Relaxed surfaces of BaPdGe2 (Cmcm)

Miller indices refer to the conventional cell with roughly a = 4.5 Å, b = 17.9 Å, c = 4.4 Å. A slab's termination, or an adsorbate's site, needn't be the most stable one. Unless it was free, the lattice is the bulk crystal's, which may come from another functional.

A (110) slab (4 Ba, 8 Ge and 4 Pd atoms), relaxed in RPBE:
16
Lattice="4.4278 0 0 0 9.6272 0 0 0 24.1125" pbc="T T F"
Ba 1.107 7.494 8.017
Ge 3.321 5.056 8.745
Pd 1.107 3.815 9.09
Ge 1.107 1.242 9.293
Ge 3.321 9.47 9.736
Pd 3.321 6.979 10.607
Ge 1.107 5.675 10.935
Ba 3.321 3.054 11.592
Ba 1.107 8.977 12.52
Ge 3.321 6.355 13.178
Pd 1.107 5.051 13.506
Ge 1.107 2.56 14.376
Ge 3.321 1.161 14.819
Pd 3.321 8.215 15.023
Ge 1.107 6.974 15.368
Ba 3.321 4.536 16.096

A (110) slab with C added as an adsorbate (8 Ba, 1 C, 16 Ge and 8 Pd atoms), relaxed in RPBE with the first 16 atoms held:
33
Lattice="8.8556 0 0 0 9.6272 0 0 0 24.1125" pbc="T T F"
Ba 1.107 7.494 6.767
Ba 5.535 7.494 6.767
Ge 3.321 5.056 7.495
Ge 7.749 5.056 7.495
Pd 1.107 3.815 7.84
Pd 5.535 3.815 7.84
Ge 1.107 1.242 8.043
Ge 5.535 1.242 8.043
Ge 3.321 9.47 8.486
Ge 7.749 9.47 8.486
Pd 3.321 6.979 9.357
Pd 7.749 6.979 9.357
Ge 1.107 5.675 9.685
Ge 5.535 5.675 9.685
Ba 3.321 3.054 10.342
Ba 7.749 3.054 10.342
Ba 5.589 8.928 11.212
Ba 1.185 9.077 11.429
Ge 3.326 6.344 11.9
Ge 7.722 6.402 11.957
Pd 5.565 5.018 12.241
Pd 1.054 5.13 12.224
C 2.422 1.9 13.094
Ge 5.759 2.553 13.082
Ge 0.756 2.708 13.07
Ge 7.713 1.119 13.643
Ge 3.878 0.92 13.687
Pd 7.822 8.2 13.834
Pd 3.438 8.041 13.855
Ge 5.646 6.893 14.097
Ge 1.168 6.902 14.157
Ba 3.311 4.287 14.659
Ba 7.727 4.584 14.983

A (110) slab (8 Ba, 16 Ge and 8 Pd atoms), relaxed in RPBE with the first 16 atoms held:
32
Lattice="8.8556 0 0 0 9.6272 0 0 0 24.1125" pbc="T T F"
Ba 1.107 7.494 6.767
Ba 5.535 7.494 6.767
Ge 3.321 5.056 7.495
Ge 7.749 5.056 7.495
Pd 1.107 3.815 7.84
Pd 5.535 3.815 7.84
Ge 1.107 1.242 8.043
Ge 5.535 1.242 8.043
Ge 3.321 9.47 8.486
Ge 7.749 9.47 8.486
Pd 3.321 6.979 9.357
Pd 7.749 6.979 9.357
Ge 1.107 5.675 9.685
Ge 5.535 5.675 9.685
Ba 3.321 3.054 10.342
Ba 7.749 3.054 10.342
Ba 1.102 8.985 11.277
Ba 5.531 8.985 11.274
Ge 3.316 6.369 11.931
Ge 7.745 6.368 11.928
Pd 1.102 5.072 12.259
Pd 5.531 5.074 12.257
Ge 1.103 2.576 13.135
Ge 5.531 2.58 13.128
Ge 3.317 1.178 13.575
Ge 7.74 1.178 13.562
Pd 3.314 8.233 13.775
Pd 7.742 8.228 13.775
Ge 1.103 6.995 14.127
Ge 5.528 6.998 14.125
Ba 7.743 4.553 14.849
Ba 3.315 4.554 14.851

A (110) slab with CH3 added as an adsorbate (8 Ba, 1 C, 16 Ge, 3 H and 8 Pd atoms), relaxed in RPBE with the first 16 atoms held:
36
Lattice="8.8556 0 0 0 9.6272 0 0 0 24.1125" pbc="T T F"
Ba 1.107 7.494 6.767
Ba 5.535 7.494 6.767
Ge 3.321 5.056 7.495
Ge 7.749 5.056 7.495
Pd 1.107 3.815 7.84
Pd 5.535 3.815 7.84
Ge 1.107 1.242 8.043
Ge 5.535 1.242 8.043
Ge 3.321 9.47 8.486
Ge 7.749 9.47 8.486
Pd 3.321 6.979 9.357
Pd 7.749 6.979 9.357
Ge 1.107 5.675 9.685
Ge 5.535 5.675 9.685
Ba 3.321 3.054 10.342
Ba 7.749 3.054 10.342
Ba 1.105 8.981 11.295
Ba 5.537 8.982 11.295
Ge 3.321 6.307 11.855
Ge 7.749 6.385 11.943
Pd 1.085 5.068 12.248
Pd 5.557 5.067 12.247
Ge 1.04 2.586 13.121
Ge 5.599 2.585 13.119
Ge 7.747 1.206 13.555
Ge 3.32 1.086 13.722
Pd 3.319 8.085 13.714
Pd 7.748 8.276 13.808
Ge 1.055 6.967 14.117
Ge 5.585 6.966 14.115
Ba 3.32 4.528 14.761
Ba 7.747 4.549 14.894
C 3.325 1.179 15.795
H 4.217 0.642 16.143
H 2.424 0.664 16.153
H 3.341 2.179 16.268

A (110) slab with CH3 added as an adsorbate (8 Ba, 1 C, 16 Ge, 3 H and 8 Pd atoms), relaxed in RPBE with the first 16 atoms held:
36
Lattice="8.8556 0 0 0 9.6272 0 0 0 24.1125" pbc="T T F"
Ba 1.107 7.494 6.767
Ba 5.535 7.494 6.767
Ge 3.321 5.056 7.495
Ge 7.749 5.056 7.495
Pd 1.107 3.815 7.84
Pd 5.535 3.815 7.84
Ge 1.107 1.242 8.043
Ge 5.535 1.242 8.043
Ge 3.321 9.47 8.486
Ge 7.749 9.47 8.486
Pd 3.321 6.979 9.357
Pd 7.749 6.979 9.357
Ge 1.107 5.675 9.685
Ge 5.535 5.675 9.685
Ba 3.321 3.054 10.342
Ba 7.749 3.054 10.342
Ba 1.107 8.979 11.299
Ba 5.535 8.979 11.299
Ge 3.321 6.312 11.871
Ge 7.749 6.383 11.942
Pd 1.088 5.072 12.248
Pd 5.554 5.072 12.248
Ge 1.039 2.583 13.092
Ge 5.603 2.583 13.092
Ge 7.749 1.201 13.543
Ge 3.321 1.08 13.718
Pd 3.321 8.098 13.739
Pd 7.749 8.261 13.809
Ge 1.069 6.96 14.127
Ge 5.573 6.96 14.127
Ba 3.321 4.496 14.782
Ba 7.749 4.548 14.883
C 3.321 1.362 15.796
H 2.41 1.877 16.142
H 4.231 1.877 16.142
H 3.321 0.361 16.245

A (110) slab with CH3 added as an adsorbate (8 Ba, 1 C, 16 Ge, 3 H and 8 Pd atoms), relaxed in RPBE with the first 16 atoms held:
36
Lattice="8.8556 0 0 0 9.6272 0 0 0 24.1125" pbc="T T F"
Ba 1.107 7.494 6.767
Ba 5.535 7.494 6.767
Ge 3.321 5.056 7.495
Ge 7.749 5.056 7.495
Pd 1.107 3.815 7.84
Pd 5.535 3.815 7.84
Ge 1.107 1.242 8.043
Ge 5.535 1.242 8.043
Ge 3.321 9.47 8.486
Ge 7.749 9.47 8.486
Pd 3.321 6.979 9.357
Pd 7.749 6.979 9.357
Ge 1.107 5.675 9.685
Ge 5.535 5.675 9.685
Ba 3.321 3.054 10.342
Ba 7.749 3.054 10.342
Ba 5.535 8.979 11.232
Ba 1.107 8.918 11.327
Ge 3.373 6.323 11.908
Ge 7.697 6.323 11.908
Pd 5.535 4.984 12.236
Pd 1.107 5.137 12.331
Ge 5.535 2.513 13.12
Ge 1.107 2.556 13.154
Ge 3.321 1.153 13.554
Ge 7.748 1.153 13.554
Pd 3.374 8.208 13.758
Pd 7.696 8.208 13.758
Ge 5.535 6.934 14.079
Ge 1.107 7.089 14.186
Ba 3.342 4.518 14.812
Ba 7.727 4.518 14.812
C 1.107 6.404 16.246
H 1.107 5.327 16.523
H 0.224 6.861 16.715
H 1.99 6.861 16.715
